Relaxed crystal structures

Sc5FeSb3 (P63/mcm), relaxed in r2SCAN:
{"group": "P6_3/mcm", "cell": {"a": 8.61, "c": 5.956}, "sites": [["Sc", "4d", "1/3", "2/3", 0], ["Sc", "6g", 0.2591, 0, 0.25], ["Sb", "6g", 0.6166, 0, 0.25], ["Fe", "2b", 0, 0, 0]]}

La2FeSb4 (P-421m), relaxed in r2SCAN:
{"group": "P-42_1m", "cell": {"a": 6.296, "c": 10.113}, "sites": [["La", "4e", 0.248, 0.748, 0.2568], ["Fe", "2c", 0, 0.5, 0.4929], ["Sb", "2a", 0, 0, 0], ["Sb", "2c", 0, 0.5, 0.9996], ["Sb", "4e", 0.2472, 0.7472, 0.6274]]}

La3FeSb5 (P63/mcm), relaxed in r2SCAN:
{"group": "P6_3/mcm", "cell": {"a": 9.574, "c": 6.308}, "sites": [["La", "6g", 0.6223, 0, 0.25], ["Sb", "6g", 0.2427, 0, 0.25], ["Sb", "4d", "1/3", "2/3", 0], ["Fe", "2b", 0, 0, 0]]}

Th3FeSb5 (P63/mcm), relaxed in r2SCAN:
{"group": "P6_3/mcm", "cell": {"a": 9.422, "c": 6.284}, "sites": [["Th", "6g", 0.6259, 0, 0.25], ["Sb", "6g", 0.2593, 0, 0.25], ["Sb", "4d", "1/3", "2/3", 0], ["Fe", "2b", 0, 0, 0]]}

La3FeSb6 (C222), relaxed in r2SCAN:
{"group": "C222", "cell": {"a": 18.851, "b": 6.283, "c": 9.982}, "sites": [["Fe", "4e", 0.3351, 0, 0], ["Sb", "4k", 0.25, 0.25, 0.124], ["Sb", "8l", 0.0838, 0.7496, 0.1246], ["La", "4k", 0.25, 0.25, 0.7578], ["La", "8l", 0.0807, 0.7549, 0.7632], ["Sb", "2d", 0, 0, 0.5], ["Sb", "2c", 0.5, 0, 0.5], ["Sb", "4f", 0.3346, 0, 0.5], ["Sb", "4f", 0.1659, 0, 0.5]]}

Sr2FeSb4 (C2), relaxed in r2SCAN:
{"group": "C2", "cell": {"a": 6.237, "b": 6.324, "c": 10.832, "beta": 91.09}, "sites": [["Sr", "4c", 0.2423, 0, 0.7538], ["Fe", "2a", 0, 0.7495, 0], ["Sb", "2b", 0, 0.2736, 0.5], ["Sb", "2b", 0, 0.7273, 0.5], ["Sb", "4c", 0.2471, 0.5005, 0.8863]]}

Ac3FeSb6 (C222), relaxed in r2SCAN:
{"group": "C222", "cell": {"a": 19.238, "b": 6.411, "c": 10.381}, "sites": [["Fe", "4e", 0.3342, 0, 0], ["Sb", "4k", 0.25, 0.25, 0.118], ["Sb", "8l", 0.0853, 0.745, 0.1206], ["Ac", "4k", 0.25, 0.25, 0.7558], ["Ac", "8l", 0.0804, 0.7564, 0.7639], ["Sb", "2d", 0, 0, 0.5], ["Sb", "2c", 0.5, 0, 0.5], ["Sb", "4f", 0.3354, 0, 0.5], ["Sb", "4f", 0.1652, 0, 0.5]]}

Zr3FeSb5 (P-62m), relaxed in r2SCAN:
{"group": "P-62m", "cell": {"a": 9.02, "c": 5.78}, "sites": [["Zr", "3f", 0.3407, 0, 0], ["Zr", "3g", 0.6003, 0, 0.5], ["Fe", "2e", 0, 0, 0.2031], ["Sb", "3f", 0.7025, 0, 0], ["Sb", "3g", 0.2498, 0, 0.5], ["Sb", "4h", "1/3", "2/3", 0.2495]]}

La3FeSb6 (Cmme), relaxed in r2SCAN:
{"group": "Cmme", "cell": {"a": 6.271, "b": 18.925, "c": 9.909}, "sites": [["Fe", "4a", 0.25, 0, 0], ["Sb", "8m", 0, 0.0847, 0.1236], ["Sb", "4g", 0, 0.25, 0.8755], ["La", "8m", 0, 0.0891, 0.7586], ["La", "4g", 0, 0.25, 0.2286], ["Sb", "4b", 0.25, 0, 0.5], ["Sb", "8k", 0.25, 0.1689, 0.5]]}

La3FeSb6 (C2/m), relaxed in r2SCAN:
{"group": "C2/m", "cell": {"a": 6.292, "b": 18.882, "c": 9.928, "beta": 89.75}, "sites": [["Fe", "4g", 0, 0.0815, 0], ["Sb", "4i", 0.2559, 0, 0.1252], ["Sb", "8j", 0.2489, 0.1652, 0.8762], ["La", "4i", 0.2556, 0, 0.7551], ["La", "8j", 0.255, 0.17, 0.2347], ["Sb", "4h", 0, 0.0846, 0.5], ["Sb", "4h", 0, 0.2496, 0.5], ["Sb", "4h", 0, 0.4145, 0.5]]}
